Relaxed surfaces of MnO (Fm-3m)

Miller indices refer to the conventional cell with roughly a = 4.4 Å. A slab's termination, or an adsorbate's site, needn't be the most stable one. Unless it was free, the lattice is the bulk crystal's, which may come from another functional.

A (100) slab (16 Mn and 16 O atoms), relaxed in HSE06+D4 with the first 16 atoms held:
32
Lattice="-6.3021 0 0 -3.1511 -6.1808 0 0 0 20.8978" pbc="T T F"
O -7.878 -4.628 5.914
O -4.727 -4.628 5.914
Mn -6.302 -3.099 5.93
Mn -3.151 -3.099 5.93
O -4.727 -1.537 5.914
O -1.576 -1.537 5.914
Mn -6.302 -0.008 5.93
Mn -3.151 -0.008 5.93
O -6.302 -6.114 8.105
O -3.151 -6.114 8.105
Mn -7.878 -4.567 8.09
Mn -4.727 -4.567 8.09
O -6.302 -3.024 8.105
O -3.151 -3.024 8.105
Mn -4.727 -1.476 8.09
Mn -1.576 -1.476 8.09
Mn -6.302 -6.072 10.299
Mn -3.151 -6.072 10.299
O -7.878 -4.525 10.289
O -4.727 -4.525 10.289
Mn -6.302 -2.981 10.299
Mn -3.151 -2.981 10.299
O -4.727 -1.434 10.289
O -1.576 -1.434 10.289
O -6.302 -6.024 12.482
O -3.151 -6.024 12.482
Mn -7.878 -4.464 12.457
Mn -4.727 -4.464 12.457
O -6.302 -2.933 12.482
O -3.151 -2.933 12.482
Mn -4.727 -1.373 12.457
Mn -1.576 -1.373 12.457

A (100) slab with CO added as an adsorbate (1 C, 16 Mn and 17 O atoms), relaxed in HSE06+D4 with the first 16 atoms held:
34
Lattice="-6.3021 0 0 -3.1511 -6.1808 0 0 0 20.8978" pbc="T T F"
O -7.878 -4.628 5.914
O -4.727 -4.628 5.914
Mn -6.302 -3.099 5.93
Mn -3.151 -3.099 5.93
O -4.727 -1.537 5.914
O -1.576 -1.537 5.914
Mn -6.302 -0.008 5.93
Mn -3.151 -0.008 5.93
O -6.302 -6.114 8.105
O -3.151 -6.114 8.105
Mn -7.878 -4.567 8.09
Mn -4.727 -4.567 8.09
O -6.302 -3.024 8.105
O -3.151 -3.024 8.105
Mn -4.727 -1.476 8.09
Mn -1.576 -1.476 8.09
Mn -6.306 -6.067 10.294
Mn -3.147 -6.067 10.294
O -7.878 -4.524 10.297
O -4.726 -4.521 10.284
Mn -6.304 -2.98 10.297
Mn -3.149 -2.98 10.297
O -4.727 -1.433 10.282
O -1.576 -1.436 10.279
Mn -4.726 -4.458 12.441
Mn -4.727 -1.368 12.447
Mn -1.576 -1.36 12.437
O -6.293 -6.028 12.472
O -3.165 -6.027 12.473
Mn -7.875 -4.472 12.488
O -6.289 -2.918 12.483
O -3.161 -2.917 12.483
C -7.933 -3.983 14.857
O -1.685 -3.305 15.75
